Relaxed structures: amorphous SiO2/HfO2 with an oxide layer of 75% Ge and 25% Eu

Each slab has the added oxide between SiO2 below and HfO2 above. Learned potentials melted, quenched and relaxed it. DFT then relaxed only its middle, for up to 12 steps.

A slab (Eu2Ge6Hf24O111Si24), relaxed in r2SCAN:
167
Lattice="10.5 0 0 0 10.5 0 0 0 29" pbc="T T F"
O 3.78 10.468 5.181
O 1.109 0.936 5.26
O 6.567 9.819 5.44
O 9.047 0.356 5.471
O 8.426 7.992 5.598
Si 2.573 0.771 5.941
Si 8.095 9.594 5.972
Si 10.237 1.318 6.095
O 10.096 2.97 6.105
O 6.473 6.124 6.097
Si 5.128 10.182 6.105
O 3.135 2.263 6.279
O 8.878 5.301 6.344
Si 7.968 6.648 6.454
O 5.051 3.951 6.625
O 5.435 1.147 6.787
O 4.681 8.892 6.99
Si 4.541 2.48 7.075
Si 9.962 4.317 7.067
Si 5.628 5.337 7.248
O 0.673 5.413 7.347
O 2.347 10.496 7.376
O 10.433 0.871 7.65
O 8.275 9.634 7.585
O 2.32 7.533 7.765
O 4.578 6.407 7.855
O 7.896 7.128 8.023
Si 3.906 7.888 8.004
Si 0.96 6.769 8.241
O 10.276 7.886 8.228
O 6.603 4.826 8.446
Si 1.273 0.52 8.481
O 9.624 3.639 8.514
Si 8.754 8.41 8.537
O 4.354 2.448 8.682
O 1.833 1.868 9.221
O 4.029 8.423 9.528
Si 3.114 2.759 9.639
O 2.812 4.324 9.733
O 0.948 9.985 9.671
O 1.054 6.351 9.779
O 8.418 8.857 9.998
Si 9.627 3.739 10.144
Si 6.761 4.866 10.089
O 8.301 4.605 10.489
Si 1.895 5.285 10.732
O 6.378 6.304 10.742
O 9.403 2.268 10.842
O 0.475 4.263 10.834
O 5.824 3.755 10.875
O 3.655 2.223 11.107
Si 3.608 8.015 11.054
O 2.975 6.551 11.207
Si 1.052 9.694 11.265
Si 8.766 9.023 11.542
O 2.533 9.164 11.582
O 10.357 8.7 11.735
Si 5.106 2.689 11.848
O 4.97 8.117 11.95
O 8.591 0.058 11.968
O 0.688 0.679 12.018
Si 9.579 1.295 12.101
Si 6.329 7.239 12.065
O 2.282 4.56 12.296
O 7.669 8.145 12.284
O 5.951 1.43 12.366
Eu 2.245 2.273 13.042
O 4.459 3.091 13.323
O 6.446 6.394 13.449
O 9.427 1.986 13.562
Ge 2.011 5.313 13.85
O 0.642 6.436 13.913
O 3.55 0.585 14.08
Hf 5.415 1.466 14.35
O 1.685 9.08 14.379
O 7.201 0.44 14.495
O 1.675 3.759 14.639
O 3.037 6.427 14.777
Si 6.776 7.041 14.915
O 1.325 1.152 15.02
O 6.925 2.856 15.036
Si 2.386 10.394 15.035
Ge 8.46 1.751 15.073
Ge 1.562 7.471 15.084
O 5.751 8.273 15.149
O 8.112 7.855 15.531
O 6.888 5.689 15.827
O 9.399 2.992 16.084
O 4.56 3.576 16.149
Ge 6.2 4.124 16.113
Hf 6.885 9.627 16.111
O 8.77 0.382 16.269
O 5.387 0.49 16.255
Hf 1.008 2.745 16.262
O 2.888 9.978 16.478
O 0.948 7.221 16.657
O 1.611 4.289 17.409
Eu 9.364 7.341 17.399
O 2.481 1.996 17.507
O 6.973 3.817 17.696
O 5.101 5.659 17.834
O 5.488 8.859 17.771
O 0.061 9.388 17.767
Hf 4.098 0.018 17.912
O 10.479 1.762 17.91
Ge 9.364 0.223 18.037
Hf 3.643 3.728 18.109
O 9.708 5.201 18.081
O 8.013 9.378 18.067
O 4.75 1.937 18.327
Hf 9.007 3.361 18.281
Ge 4.064 6.966 18.491
O 3.103 8.419 18.572
O 8.091 1.412 18.656
O 2.902 5.771 18.972
O 7.655 6.964 19.113
Hf 1.005 5.172 19.21
Hf 1.266 8.978 19.319
O 2.548 0.145 19.423
Hf 1.421 1.804 19.399
Hf 6.365 2.075 19.443
Hf 6.576 5.286 19.367
Hf 6.62 8.721 19.388
O 2.443 3.454 19.729
O 0.338 7.16 19.653
O 5.61 0.071 19.792
O 10.419 3.472 19.828
O 5.144 3.802 19.844
O 10.385 0.122 19.859
O 7.761 3.712 19.877
O 5.209 7.162 19.887
O 1.134 1.866 21.484
O 6.387 1.867 21.489
O 1.137 5.362 21.482
O 6.386 5.368 21.49
O 1.136 8.864 21.484
O 6.39 8.864 21.488
O 3.862 1.869 21.686
O 9.107 1.868 21.677
O 3.86 5.37 21.684
O 9.11 5.37 21.677
O 3.859 8.871 21.686
O 9.111 8.867 21.678
Hf 4.975 0.119 21.977
Hf 10.225 0.119 21.966
Hf 4.976 3.621 21.974
Hf 10.224 3.618 21.964
Hf 4.973 7.121 21.976
Hf 10.226 7.119 21.965
Hf 2.388 1.868 23.07
Hf 7.641 1.866 23.072
Hf 2.388 5.366 23.07
Hf 7.643 5.368 23.071
Hf 2.386 8.867 23.071
Hf 7.643 8.865 23.072
O 1.095 0.118 23.439
O 6.349 0.117 23.446
O 1.094 3.619 23.438
O 6.348 3.621 23.447
O 1.094 7.118 23.439
O 6.347 7.123 23.446
O 3.535 0.119 23.501
O 8.79 0.117 23.493
O 3.536 3.619 23.498
O 8.789 3.619 23.49
O 3.534 7.119 23.499
O 8.791 7.117 23.495

A slab (Eu2Ge6Hf24O111Si24), relaxed in r2SCAN:
167
Lattice="10.5 0 0 0 10.5 0 0 0 29" pbc="T T F"
O 2.121 7.28 5.146
O 0.8 4.905 5.162
O 0.813 2.128 5.508
O 10.127 7.461 5.517
O 3.674 9.359 5.452
O 4.831 1.484 5.556
O 3.021 3.514 5.623
Si 0.868 6.426 5.73
O 6.137 9.443 5.787
Si 1.425 3.586 5.911
O 0.05 10.174 5.92
Si 4.831 10.38 6.03
Si 3.241 7.932 6.118
Si 4.372 2.923 6.312
O 5.405 4.219 6.296
O 4.287 6.705 6.303
O 6.742 6.724 6.539
Si 9.913 8.779 6.471
Si 0.687 0.964 6.658
O 8.355 8.876 6.701
Si 6.857 8.357 6.783
Si 5.452 5.758 6.909
O 1.055 6.288 7.349
O 2.126 0.716 7.4
O 1.073 3.748 7.486
O 2.691 8.242 7.636
O 4.603 10.493 7.622
O 10.264 1.556 7.881
O 4.023 2.496 7.855
O 0.096 8.623 7.933
Si 1.317 7.613 8.239
Si 3.498 0.993 8.253
O 6.269 8.581 8.269
O 5.309 5.519 8.516
Si 0.381 2.865 8.64
O 9.418 3.698 8.841
O 7.347 0.138 9.581
Si 6.723 9.138 9.686
O 1.521 7.116 9.77
O 3.438 1.239 9.857
O 5.892 2.279 10.112
Si 4.959 5.348 10.087
O 0.564 2.799 10.277
O 4.057 3.992 10.328
O 7.837 8.14 10.299
Si 9.441 3.345 10.412
O 4.009 6.616 10.515
Si 7.104 1.35 10.628
Si 4.345 2.416 10.613
O 5.51 9.256 10.792
O 8.475 2.132 10.859
O 6.364 5.294 10.926
Si 2.507 6.96 11.067
O 9.03 4.607 11.289
Si 7.652 5.189 11.933
Si 8.323 8.12 11.853
O 2.218 8.359 11.892
O 9.8 8.763 11.859
O 6.55 0.802 12.063
O 4.149 2.055 12.197
O 2.232 5.759 12.176
Si 5.951 9.811 12.27
O 8.124 6.64 12.429
O 7.271 8.998 12.743
Ge 0.761 8.703 12.842
O 7.255 4.26 13.182
O 4.32 4.376 13.223
Si 3.245 5.55 13.442
O 4.255 6.826 13.413
O 4.74 9.686 13.359
Si 4.396 2.825 13.614
O 0.864 10.191 13.759
O 8.74 1.794 13.948
O 0.478 7.318 13.86
Ge 7.495 2.936 14.306
O 5.782 2.428 14.379
Ge 4.537 8.216 14.377
O 3.112 2.539 14.621
O 2.596 5.269 14.936
Hf 9.636 0.309 15.004
O 6.094 8.12 15.124
O 9.269 8.892 15.134
Si 10.021 7.43 15.206
O 8.906 6.311 15.302
O 3.082 8.403 15.332
Eu 2.685 0.235 15.418
O 0.537 3.666 15.667
O 7.972 3.792 15.805
Ge 2.282 3.553 16.04
O 0.656 0.756 16.119
O 7.946 0.509 16.205
O 4.781 0.176 16.299
Eu 6.987 6.231 16.352
O 0.628 7.362 16.404
Hf 6.509 9.694 16.394
Hf 2.467 6.718 16.568
Ge 9.573 3.827 16.658
O 4.557 6.522 16.756
O 2.733 2.081 17.053
O 2.46 4.707 17.442
O 9.602 2.377 17.641
O 7.005 8.136 17.57
O 9.371 5.199 17.714
O 6.22 2.345 17.919
O 2.583 10.204 17.902
Hf 0.929 1.005 18.172
Hf 4.539 1.161 18.246
O 9.691 10.449 18.202
O 6.136 5.351 18.269
O 6.273 10.386 18.322
Hf 7.975 1.274 18.433
O 2.826 7.223 18.459
Ge 4.622 6.378 18.572
O 0.394 7.592 19.318
O 1.371 2.417 19.399
O 4.289 2.768 19.442
Hf 9.655 5.951 19.521
O 4.87 7.9 19.501
Hf 2.813 9.009 19.543
Hf 6.317 3.755 19.555
Hf 2.535 3.932 19.558
Hf 6.675 8.761 19.56
O 8.337 7.676 19.731
Hf 9.801 9.124 19.675
O 7.798 2.504 19.871
O 4.234 10.428 19.932
O 4.238 5.261 19.952
O 1.087 10.205 19.995
O 0.948 5.126 20.061
O 7.916 5.126 20.136
O 7.992 10.295 20.072
O 2.7 3.901 21.681
O 6.198 3.902 21.683
O 9.699 3.897 21.685
O 2.7 9.149 21.697
O 9.699 9.146 21.695
O 6.198 9.15 21.697
O 2.7 1.175 21.884
O 6.203 1.175 21.887
O 9.7 1.17 21.889
O 2.699 6.427 21.882
O 6.205 6.427 21.887
O 9.702 6.425 21.883
Hf 0.952 0.06 22.18
Hf 4.45 0.062 22.18
Hf 7.949 0.06 22.182
Hf 0.95 5.312 22.167
Hf 4.451 5.315 22.167
Hf 7.952 5.313 22.17
Hf 9.701 2.646 23.269
Hf 2.701 2.651 23.266
Hf 6.201 2.651 23.267
Hf 2.701 7.894 23.276
Hf 6.202 7.896 23.278
Hf 9.702 7.893 23.276
O 0.953 3.941 23.638
O 4.447 3.943 23.638
O 7.947 3.939 23.64
O 0.951 1.503 23.699
O 4.451 1.504 23.697
O 7.951 1.501 23.702
O 0.95 6.747 23.698
O 4.451 6.748 23.696
O 7.956 6.746 23.701
O 0.951 9.188 23.652
O 4.449 9.188 23.652
O 7.946 9.187 23.654

A slab (Eu2Ge6Hf24O111Si24), relaxed in r2SCAN:
167
Lattice="10.5 0 0 0 10.5 0 0 0 29" pbc="T T F"
O 8.537 1.519 5.183
O 7.627 9.33 5.219
O 7.318 6.586 5.285
O 9.685 7.836 5.415
O 0.241 3.421 5.526
O 8.149 4.062 5.458
O 1.026 5.926 5.689
Si 9.214 2.897 5.842
O 5.529 4.662 5.83
Si 8.112 7.9 5.85
Si 7.677 0.293 5.914
Si 7.079 5.138 6.02
O 2.837 4.144 6.077
O 6.146 0.677 6.347
Si 1.261 4.443 6.327
Si 0.442 7.311 6.268
O 1.574 8.473 6.534
Si 4.309 4.074 6.756
O 4.557 2.524 7.068
O 8.451 0.153 7.332
O 9.367 2.627 7.44
O 7.882 7.853 7.47
O 7.405 5.312 7.611
Si 5.653 1.527 7.667
O 10.353 6.924 7.719
O 3.285 7.091 7.832
O 0.984 4.418 7.947
Si 2.449 8.462 7.917
Si 8.473 1.536 8.2
O 4.376 4.827 8.19
O 7.002 2.208 8.27
O 3.362 9.729 8.265
Si 7.291 6.694 8.46
O 5.745 7.101 8.608
Si 4.351 6.326 8.766
O 5.107 0.795 8.95
O 1.406 8.458 9.168
Si 0.343 7.262 9.258
Si 1.243 4.443 9.537
Si 3.903 10.461 9.596
O 8.806 1.284 9.749
O 1.118 6.002 9.909
O 7.725 6.313 9.979
O 2.649 3.842 10.067
O 2.783 0.8 10.328
O 4.041 6.074 10.321
O 9.729 7.648 10.331
O 0.163 3.713 10.541
O 4.628 9.358 10.578
O 7.286 9.661 10.594
Si 8.592 0.111 10.877
O 10.044 10.007 10.943
Si 3.791 4.59 10.956
O 5.157 3.717 11.092
Si 8.644 6.848 11.189
Si 5.896 9.88 11.448
O 5.606 0.953 11.613
Eu 1.187 0.517 11.725
Si 9.967 4.139 11.934
O 8.627 3.293 12.14
O 9.42 5.681 12.05
Ge 5.553 2.517 12.317
O 8.176 0.694 12.358
O 3.155 4.997 12.408
O 7.926 7.562 12.436
O 3.189 7.884 12.746
O 5.591 6.44 12.797
O 5.934 9.101 12.882
O 10.396 1.754 13.082
Si 8.646 2.011 13.162
Ge 3.899 6.333 13.221
O 4.126 2.613 13.299
Si 6.557 7.66 13.318
O 0.295 4.202 13.372
O 0.979 9.529 13.379
O 6.904 2.629 13.45
O 3.377 0.173 13.669
Ge 2.62 9.094 13.83
Si 3.613 1.612 14.43
Hf 9.673 5.492 14.569
O 8.84 2.312 14.793
Hf 0.421 2.578 14.925
O 3.691 6.158 14.933
O 10.129 7.291 14.85
O 6.725 7.462 14.904
O 2.321 2.316 14.992
O 7.86 5.094 15.239
Hf 0.053 9.207 15.229
O 8.678 9.779 15.222
O 2.168 8.601 15.438
O 4.695 1.467 15.648
Eu 6.98 2.886 15.828
O 0.354 0.797 15.893
O 0.041 4.346 15.954
O 4.644 9.045 16.102
Hf 3.539 7.407 16.418
O 6.764 0.438 16.498
Hf 7.128 6.45 16.589
Ge 5.054 0.078 16.73
Si 7.994 9.87 16.664
O 7.691 8.36 17.229
O 0.016 8.986 17.22
O 6.475 4.448 17.47
O 9.019 6.124 17.547
O 5.135 6.511 17.469
O 8.603 2.999 17.621
O 2.148 6.857 17.62
O 8.817 0.168 17.858
Hf 0.41 0.753 17.903
O 3.959 3.507 17.982
O 1.047 2.729 18.056
Hf 10.077 4.311 18.105
O 2.107 10.359 18.094
O 4.843 0.179 18.43
Ge 4.895 4.939 18.425
Hf 9.594 7.834 18.505
Hf 7.384 3.471 19.299
Hf 2.5 3.387 19.371
Ge 3.322 10.404 19.352
O 0.981 4.903 19.572
O 3.49 5.332 19.572
Hf 2.365 7.026 19.564
O 6.993 1.523 19.671
O 8.923 4.518 19.696
O 3.521 8.659 19.74
O 8.432 8.739 19.734
O 10.236 1.13 19.817
O 0.589 8.03 19.816
Hf 8.44 0.185 19.887
O 5.938 4.78 19.869
O 3.126 1.533 19.98
O 1.852 3.19 21.523
O 7.099 3.195 21.503
O 1.85 6.695 21.526
O 7.098 6.699 21.505
O 1.852 10.197 21.525
O 7.097 10.206 21.501
O 4.57 3.197 21.707
O 9.825 3.192 21.711
O 4.568 6.699 21.703
O 9.825 6.696 21.713
O 4.568 10.198 21.705
O 9.824 10.195 21.709
Hf 0.442 1.444 22.006
Hf 5.687 1.448 21.986
Hf 0.439 4.944 22.008
Hf 5.686 4.948 21.986
Hf 0.44 8.446 22.008
Hf 5.685 8.45 21.984
Hf 3.106 3.194 23.105
Hf 8.347 3.193 23.092
Hf 3.107 6.696 23.106
Hf 8.348 6.697 23.093
Hf 3.107 10.196 23.106
Hf 8.348 10.197 23.09
O 1.811 1.448 23.483
O 4.256 1.445 23.523
O 9.497 1.443 23.524
O 7.055 1.452 23.462
O 1.81 4.945 23.482
O 4.254 4.948 23.521
O 9.494 4.943 23.523
O 7.054 4.95 23.459
O 1.811 8.447 23.483
O 4.255 8.446 23.522
O 9.495 8.447 23.526
O 7.055 8.455 23.455

A slab (Eu2Ge6Hf24O111Si24), relaxed in r2SCAN:
167
Lattice="10.5 0 0 0 10.5 0 0 0 29" pbc="T T F"
O 0.289 7.352 5.214
O 8.168 8.371 5.213
O 5.524 9.154 5.344
O 7.539 0.433 5.373
O 8.546 5.795 5.422
O 2.95 8.216 5.419
O 7.878 3.098 5.748
Si 9.219 7.242 5.747
Si 7.068 9.426 5.814
O 3.415 0.221 6.075
O 9.895 1.526 6.141
O 10.325 4.081 6.119
Si 1.636 7.568 6.141
Si 4.06 9.236 6.074
Si 8.265 1.59 6.25
Si 8.732 4.411 6.241
O 1.94 2.366 6.268
Si 0.412 2.685 6.684
O 2.099 6.208 6.913
Si 2.875 1.327 7.119
O 1.203 8.597 7.33
O 9.375 7.399 7.365
O 7.112 9.356 7.446
O 4.313 8.902 7.625
O 7.849 1.303 7.828
O 4.19 2.051 7.764
O 8.316 4.594 7.785
Si 10.303 8.498 8.128
O 9.588 9.929 8.078
O 1.874 0.763 8.309
O 0.317 2.795 8.313
O 5.764 4.244 8.314
O 3.12 4.274 8.339
Si 2.657 5.803 8.388
Si 8.041 10.284 8.414
Si 4.426 3.384 8.667
O 3.954 6.67 8.844
Si 7.229 4.491 8.995
Si 4.093 8.261 9.078
Si 0.911 1.626 9.323
O 1.585 6.179 9.554
O 0.02 8.197 9.671
O 2.646 8.696 9.697
O 7.269 5.81 9.945
O 7.645 10.179 9.943
O 7.459 3.248 10.026
O 10.092 1.139 10.144
Si 1.474 7.702 10.142
O 4.437 3.032 10.231
O 5.152 8.654 10.225
O 1.954 1.761 10.574
O 8.198 7.868 11.087
O 4.559 0.523 11.155
Si 7.764 6.275 11.442
Si 7.907 9.403 11.352
Si 4.562 2.1 11.537
Si 7.336 3.149 11.642
Si 5.07 9.545 11.598
Si 9.687 1.171 11.732
O 1.378 7.798 11.738
O 9.416 5.897 11.791
O 8.528 2.186 12.118
O 9.17 10.16 12.08
Si 1.975 1.405 12.181
O 5.974 2.482 12.204
O 6.562 9.658 12.218
O 7.568 4.6 12.313
Ge 0.05 7.057 12.487
O 0.442 1.72 12.614
O 3.291 2.297 12.57
O 6.624 6.777 12.577
O 4.109 8.91 12.733
O 2.109 10.423 12.829
O 0.953 5.727 13.379
O 9.543 7.727 13.699
Si 2.959 9.401 13.78
O 4.981 4.637 13.905
Eu 9.139 5.061 14.136
Ge 5.982 6.088 14.055
O 2.023 8.141 14.347
O 5.004 7.48 14.654
O 9.428 3.17 14.784
Ge 1.714 6.463 14.806
O 3.482 10.131 15.116
Ge 4.148 4.046 15.346
O 7.186 5.594 15.276
Ge 8.897 1.732 15.508
O 3.574 2.445 15.452
O 3.067 5.577 15.497
O 10.168 0.539 15.565
O 7.294 1.055 15.586
O 0.232 6.346 15.732
Eu 9.732 8.766 15.681
Ge 5.736 8.385 15.94
O 7.434 8.154 16.038
Hf 3.643 0.801 16.73
O 5.452 9.868 16.849
O 4.88 4.477 16.917
O 1.06 9.477 17.079
O 8.992 4.895 17.285
O 5.26 7.225 17.334
O 8.902 2.096 17.363
Hf 7.439 6.203 17.355
O 1.899 1.617 17.487
O 5.274 1.809 17.498
O 1.858 4.608 17.525
O 1.942 7.128 17.518
O 9.155 7.363 17.506
O 8.791 10.057 17.508
Hf 7.061 0.779 17.628
Hf 0.107 0.65 17.748
Hf 3.513 5.905 17.783
Hf 0.231 5.912 17.858
O 3.534 9.799 18.512
O 6.939 4.579 18.621
Hf 1.776 8.681 18.823
Hf 1.865 3.186 18.929
Hf 5.256 3.328 18.875
Hf 8.785 3.518 18.866
Hf 5.199 8.689 18.889
Hf 8.791 8.703 18.993
O 6.878 9.84 19.085
O 0.037 4.494 19.242
O 3.695 4.603 19.244
O 7.153 7.296 19.201
O 0.083 2.032 19.333
O 7.133 2.093 19.299
O 0.106 9.85 19.306
O 3.583 2.111 19.399
O 0.161 7.292 19.403
O 3.633 7.349 19.366
O 1.834 3.222 20.998
O 5.33 3.219 20.997
O 8.833 3.217 20.997
O 1.826 8.47 20.992
O 5.333 8.468 20.994
O 8.835 8.467 20.994
O 1.833 0.696 21.189
O 5.332 0.692 21.186
O 8.833 0.692 21.185
O 1.832 5.944 21.188
O 5.333 5.942 21.188
O 8.833 5.939 21.184
Hf 0.084 1.812 21.48
Hf 3.583 1.813 21.48
Hf 7.083 1.81 21.479
Hf 0.082 7.062 21.476
Hf 3.582 7.06 21.476
Hf 7.084 7.059 21.477
Hf 1.832 4.477 22.581
Hf 5.332 4.475 22.579
Hf 8.833 4.475 22.579
Hf 1.831 9.725 22.577
Hf 5.332 9.725 22.576
Hf 8.833 9.724 22.577
O 7.082 3.183 22.948
O 3.578 8.435 22.944
O 7.084 8.433 22.947
O 0.081 0.375 23.006
O 3.583 0.375 23.006
O 7.082 0.374 23.005
O 0.083 3.184 22.952
O 3.583 3.185 22.953
O 0.08 5.626 23.006
O 3.582 5.626 23.006
O 7.084 5.625 23.007
O 0.082 8.433 22.95

A slab (Eu2Ge6Hf24O111Si24), relaxed in r2SCAN:
167
Lattice="10.5 0 0 0 10.5 0 0 0 29" pbc="T T F"
O 8.62 4.161 5.199
O 5.714 4.137 5.391
O 0.747 5.16 5.357
O 2.702 7.331 5.484
O 5.277 7.773 5.671
O 3.892 2.138 5.819
O 7.341 6.293 5.808
Si 7.195 4.681 5.87
Si 10.064 4.243 6.019
O 3.81 9.864 5.996
O 3.202 4.806 6.107
Si 2.022 5.938 6.074
Si 4.367 3.67 6.242
Si 3.845 8.242 6.239
O 0.061 2.708 6.368
Si 6.628 7.547 6.525
O 7.486 8.92 6.457
O 9.301 0.423 6.637
Si 3.911 0.792 6.777
Si 8.727 9.537 7.288
O 7.202 4.192 7.407
O 9.757 8.275 7.37
Si 9.943 1.676 7.492
O 9.688 4.899 7.47
O 1.394 6.51 7.457
O 2.667 0.768 7.788
O 5.21 1.019 7.773
O 4.679 3.568 7.831
O 3.847 7.892 7.843
O 6.277 7.185 8.092
Si 0.535 7.675 8.177
Si 8.517 4.153 8.327
O 8.979 2.593 8.444
O 1.433 8.998 8.421
O 0.371 0.977 8.623
O 8.257 10.079 8.739
Si 1.675 0.043 8.825
Si 5.148 2.332 8.76
Si 4.896 7.31 8.95
O 8.375 5.098 9.579
O 10.417 7.242 9.6
O 6.455 2.649 9.728
O 4.213 6.05 9.68
O 4.018 1.959 9.902
O 5.006 8.508 10.016
Si 8.194 9.864 10.345
O 2.132 0.184 10.359
O 6.711 10.385 10.661
Si 3.196 5.828 10.946
Si 3.309 1.069 11.047
O 2.462 4.414 11.008
O 2.001 6.924 11.026
O 9.466 0.058 11.122
Si 0.398 7.068 11.129
O 8.21 8.377 11.085
Si 8.451 5.198 11.165
Si 5.483 9.482 11.188
Si 6.661 2.907 11.369
O 9.911 5.815 11.646
O 7.221 6.157 11.602
O 8.103 3.693 11.654
O 5.401 3.892 11.721
O 4.35 10.482 11.698
O 0.235 8.388 12.076
Si 7.315 7.632 12.249
O 4.096 6.042 12.313
O 6.566 1.749 12.45
O 2.868 1.847 12.374
O 5.966 8.508 12.396
Si 10.11 9.833 12.437
Eu 1.76 3.736 12.896
Si 4.824 4.752 12.964
O 0.693 0.293 13.236
O 8.901 9.635 13.511
Eu 4.891 1.685 13.812
O 3.777 3.865 13.839
O 1.225 5.728 13.826
O 7.685 7.291 13.825
O 6.09 5.016 13.932
O 4.678 10.223 14.619
Ge 0.767 0.821 14.899
O 0.444 2.627 14.872
Ge 6.513 6.397 14.867
Ge 0.604 6.374 15.245
Ge 8.978 9.112 15.173
O 4.944 7.189 15.295
O 10.114 7.803 15.483
O 2.258 0.827 15.775
O 6.037 1.939 15.837
O 7.397 9.1 15.814
Hf 5.397 9.122 15.921
O 10.019 10.498 15.872
O 9.927 5.13 15.967
O 7.215 5.992 16.345
Ge 10.324 3.425 16.356
O 1.715 6.456 16.641
O 3.434 8.851 16.805
O 9.349 2.281 17.211
Hf 3.652 6.887 17.187
Ge 5.776 1.557 17.452
Hf 2.931 0.266 17.573
O 0.87 4.042 17.699
O 5.554 7.752 17.715
O 5.163 10.373 17.685
O 1.202 9.659 17.893
O 4.859 5.217 17.995
O 4.17 2.178 18.089
O 8.392 4.673 18.149
O 8.412 10.172 18.115
Hf 10.136 0.525 18.19
Hf 10.114 5.801 18.161
Hf 6.823 6.11 18.292
O 8.656 7.215 18.331
O 1.611 1.535 18.489
O 6.629 2.33 18.797
O 3.301 7.432 19.087
Hf 4.804 3.712 19.304
O 0.612 6.935 19.32
Hf 5.04 8.749 19.434
Hf 1.201 3.16 19.509
Hf 8.349 3.23 19.453
Hf 1.567 8.563 19.52
Hf 8.235 8.8 19.503
O 9.916 1.975 19.698
O 3.233 9.92 19.795
O 2.978 4.193 19.895
O 6.597 4.606 19.939
O 10.133 4.556 19.922
O 6.603 7.429 19.857
O 10.163 9.681 19.948
O 6.572 9.948 20.011
O 1.356 3.418 21.579
O 4.855 3.424 21.576
O 8.363 3.418 21.578
O 1.36 8.667 21.587
O 4.858 8.672 21.584
O 8.367 8.667 21.587
O 1.355 0.695 21.782
O 4.857 0.697 21.776
O 8.36 0.694 21.78
O 1.358 5.946 21.779
O 8.36 5.947 21.776
O 4.859 5.95 21.772
Hf 3.109 4.835 22.06
Hf 6.608 4.837 22.059
Hf 10.109 4.833 22.064
Hf 3.106 10.084 22.069
Hf 6.607 10.085 22.068
Hf 10.109 10.082 22.073
Hf 1.356 2.173 23.167
Hf 4.856 2.173 23.161
Hf 8.357 2.171 23.165
Hf 1.359 7.419 23.171
Hf 4.861 7.42 23.166
Hf 8.362 7.417 23.17
O 3.106 3.468 23.535
O 6.605 3.467 23.531
O 10.107 3.467 23.54
O 3.107 8.716 23.543
O 6.61 8.716 23.54
O 10.112 8.714 23.549
O 3.107 1.027 23.591
O 6.605 1.027 23.589
O 10.105 1.025 23.595
O 3.112 6.273 23.588
O 6.609 6.274 23.587
O 10.108 6.272 23.592
